Relaxed point defects in CdMg4Te5 (I-4)

Each is one defect in a periodic cell, named by the atoms that it adds and removes. Nearby atoms may have rearranged, and its site needn't be the most stable one. Unless it was free, the lattice is the bulk crystal's, which may come from another functional.

Li in place of one Mg atom (Cd5LiMg19Te25, charge +1), loosely relaxed in r2SCAN:
50
Lattice="0 10.2493 0 -10.2493 0 0 -5.1246 5.1246 16.2064" pbc="T T T"
Mg -2.064 4.042 0.067
Mg -8.324 6.126 0.167
Te -8.259 1.696 1.023
Te -6.125 7.172 1.54
Te -2.052 9.3 1.63
Te -4.048 3.082 1.678
Te -10.426 5.288 1.709
Mg -9.254 3.296 3.202
Mg -3 1.111 3.252
Cd -5.064 5.131 3.271
Mg -1.106 7.315 3.312
Mg -6.896 8.828 3.541
Te -11.175 2.092 4.829
Te -7.197 4.125 4.877
Te -3.058 6.221 4.949
Te -9.204 8.221 4.857
Te -5.068 10.325 4.873
Mg -6.168 2.093 6.494
Mg -12.267 4.1 6.456
Mg -8.228 6.148 6.506
Mg -4.107 8.253 6.517
Cd -10.184 10.31 6.541
Te -4.051 3.027 8.052
Te -10.265 5.128 8.109
Te -6.158 7.185 8.07
Te -12.301 9.228 8.103
Te -8.112 11.277 8.185
Mg -9.233 3.086 9.696
Cd -5.107 5.092 9.693
Mg -11.355 7.159 9.688
Mg -7.111 9.176 9.746
Mg -3.118 11.222 9.702
Te -9.226 8.096 11.247
Te -7.169 4.004 11.33
Te -11.324 12.301 11.283
Te -13.313 6.124 11.389
Te -5.075 10.181 11.408
Cd -9.751 10.445 12.601
Mg -8.319 6 12.88
Mg -4.244 8.045 13.02
Mg -6.092 12.266 12.974
Mg -12.296 14.306 12.981
Te -10.258 5.007 14.523
Te -6.406 7.176 14.476
Te -14.3 13.238 14.6
Te -8.108 11.266 14.652
Te -12.741 8.712 15.212
Cd -5.223 5.159 16.027
Li -10.779 6.974 16.202
Mg -9.172 13.366 16.166

Li in place of one Mg atom (Cd10LiMg39Te50, charge -1), relaxed in r2SCAN:
100
Lattice="-10.2493 -10.2493 -6.4826 -15.374 5.1246 -3.2413 10.2493 0 -12.9651" pbc="T T T"
Cd -15.324 -5.102 -22.648
Te -13.261 -4.063 -21.062
Mg -6.148 -8.2 -19.456
Mg -12.314 -6.106 -19.474
Mg -8.219 -4.063 -19.472
Te -4.081 -7.203 -17.852
Te -10.247 -5.125 -17.834
Te -6.162 -3.05 -17.847
Te -12.324 -1.037 -17.809
Te -8.173 1.043 -17.801
Mg -3.072 -9.229 -16.201
Mg -9.229 -7.161 -16.217
Mg 1.04 -7.205 -16.237
Cd -15.375 -5.126 -16.216
Cd -5.126 -5.125 -16.206
Mg -11.27 -3.079 -16.226
Mg -1.019 -3.086 -16.219
Mg -7.166 -1.018 -16.208
Mg -3.079 1.039 -16.207
Te -1.041 -8.164 -14.608
Te -17.444 -6.164 -14.563
Te -7.203 -6.169 -14.557
Te -13.293 -4.085 -14.567
Te -3.045 -4.087 -14.561
Te -9.207 -2.08 -14.612
Te 1.038 -2.076 -14.608
Te -5.122 0.005 -14.587
Te -1.039 2.086 -14.612
Te -7.204 4.085 -14.564
Mg -6.144 -8.207 -12.951
Mg -2.05 -6.153 -12.951
Mg -12.295 -6.147 -12.961
Mg -8.203 -4.102 -12.952
Mg 2.047 -4.11 -12.968
Mg -14.356 -2.052 -12.964
Mg -4.106 -2.043 -12.971
Mg 6.153 -2.044 -12.969
Cd -10.244 -0.002 -12.965
Cd -0.007 0.01 -12.974
Mg -6.144 2.052 -12.971
Mg -18.494 -4.125 -12.933
Te -14.336 -7.204 -11.368
Te -4.084 -7.198 -11.358
Te -16.42 -3.048 -11.37
Te -6.16 -3.045 -11.37
Te 4.084 -3.048 -11.367
Te -4.077 3.041 -11.368
Te -8.171 -9.213 -11.311
Te -20.504 -5.109 -11.33
Te -10.254 -5.127 -11.35
Te 0.005 -5.126 -11.342
Te -12.322 -1.045 -11.321
Te -2.078 -1.043 -11.319
Te -8.167 1.04 -11.32
Te 2.078 1.037 -11.319
Mg -9.195 -7.147 -9.701
Cd -15.387 -5.121 -9.723
Cd -5.18 -5.148 -9.682
Li -21.512 -3.089 -9.739
Mg -11.264 -3.086 -9.723
Mg -1.031 -3.089 -9.721
Mg -17.449 -1.041 -9.687
Mg -7.17 -1.03 -9.719
Mg 3.086 -1.021 -9.715
Mg -13.329 1.02 -9.719
Mg -3.083 1.022 -9.717
Mg -9.223 3.08 -9.719
Te -19.479 -2.101 -8.156
Te -11.285 -8.179 -8.128
Te -17.456 -6.165 -8.076
Te -7.202 -6.199 -8.052
Te -13.296 -4.088 -8.078
Te -3.049 -4.095 -8.08
Te -9.21 -2.075 -8.122
Te 1.04 -2.079 -8.13
Te -15.368 -0.002 -8.106
Te -5.126 -0.003 -8.101
Te 5.13 0.001 -8.098
Te -11.293 2.076 -8.132
Te -1.038 2.075 -8.127
Mg -12.277 -6.152 -6.481
Mg -8.185 -4.138 -6.509
Mg -4.107 -2.06 -6.486
Mg -14.353 -2.042 -6.487
Cd -20.466 -0.05 -6.52
Cd -10.247 0.007 -6.483
Cd 0.009 0.001 -6.471
Mg -16.391 2.04 -6.482
Mg -6.154 2.042 -6.485
Mg -12.251 4.114 -6.444
Te -10.243 -5.125 -4.861
Te -6.166 -3.058 -4.883
Te -14.336 3.054 -4.889
Te -12.328 -1.037 -4.835
Te -2.08 -1.044 -4.84
Te -8.17 1.034 -4.83
Mg -9.242 3.117 -3.28
Mg -7.163 -1.033 -3.244
Mg -3.072 1.023 -3.233
Te -5.124 0 -1.621
